Relaxed structures: In0.5625Al0.125Ga0.3125As/AlAs0.5625Sb0.4375 on InP(001)

Each layer is strained to the substrate's lattice, and an alloy is one quasirandom cell.

A superlattice of the two layers (Al26As39Ga9In13Sb9), relaxed in r2SCAN:
96
Lattice="8.3226 0 0 0 8.3226 0 0 0 35.3355" pbc="T T T"
Ga 0.039 4.17 0.625
In 0.008 8.307 0.63
Ga 4.153 0.058 0.658
Ga 4.131 4.11 0.675
As 6.255 4.15 1.972
As 6.14 0.019 2.088
As 2.076 4.234 2.066
As 2.182 8.239 2.136
In 2.099 2.1 3.598
In 6.218 2.124 3.635
Ga 2.124 6.211 3.567
In 6.205 6.207 3.605
As 0.121 6.245 5.01
As 0.018 2.076 5.145
As 4.043 6.133 5.132
As 4.135 2.186 5.23
Al 4.105 4.179 6.65
In 0.072 4.193 6.658
In 0.077 8.29 6.667
In 4.103 8.301 6.657
As 6.138 4.185 8.017
As 6.248 8.315 8.14
As 2.203 4.175 8.237
As 2.093 0.002 8.36
In 6.205 2.127 9.65
Ga 2.12 2.126 9.678
Al 2.118 6.213 9.672
In 6.203 6.21 9.659
As 0.102 2.191 11.089
As 0.095 6.134 11.062
As 4.059 2.084 11.212
As 4.063 6.248 11.182
Ga 0.05 4.18 12.543
In 0.054 8.308 12.541
Ga 4.119 4.186 12.563
Ga 4.098 8.304 12.586
As 6.246 4.169 13.86
As 6.148 8.321 13.939
As 2.083 4.254 13.987
As 2.165 8.225 14.112
In 2.11 2.125 15.514
In 6.208 2.104 15.485
Ga 2.094 6.191 15.525
In 6.226 6.223 15.503
As 8.32 2.104 17.046
As 0.095 6.218 16.998
As 4.063 6.201 17.034
As 4.161 2.112 17.132
Al 0.098 0.004 18.329
Al 0.009 4.155 18.424
Al 4.052 8.299 18.377
Al 4.149 4.179 18.487
As 2.055 0.014 19.822
As 2.056 4.149 19.83
Sb 6.256 8.305 19.839
As 6.265 4.16 19.85
Al 2.065 2.088 21.228
Al 1.997 6.239 21.168
Al 6.245 2.168 21.344
Al 6.35 6.135 21.325
As 0.043 2.094 22.675
As 4.106 2.099 22.67
As 0.07 6.225 22.706
Sb 4.117 6.23 22.743
Al 0.095 0.011 24.062
Al 0.11 4.147 24.084
Al 4.05 0.135 24.178
Al 4.034 4.031 24.201
As 2.032 0.041 25.613
Sb 6.273 0.046 25.618
As 2.031 4.117 25.623
Sb 6.271 4.117 25.627
Al 2.064 6.229 26.949
Al 1.973 2.091 27.066
Al 6.237 6.248 27.161
Al 6.378 2.076 27.285
Sb 4.11 2.084 28.649
As 0.083 2.1 28.669
Sb 0.058 6.228 28.671
Sb 4.086 6.228 28.661
Al 0.124 0.12 30.127
Al 4.019 0.004 30.246
Al 0.034 4.045 30.2
Al 4.135 4.144 30.284
Sb 6.274 0.038 31.639
As 2.061 4.117 31.649
As 6.265 4.095 31.602
As 2.028 0.041 31.698
Al 6.364 6.109 33.021
Al 1.973 6.217 32.98
Al 2.084 2.107 33.119
Al 6.228 2.186 33.193
As 0.023 2.184 34.499
As 0.017 6.131 34.46
Sb 4.16 6.23 34.47
As 4.129 2.101 34.566
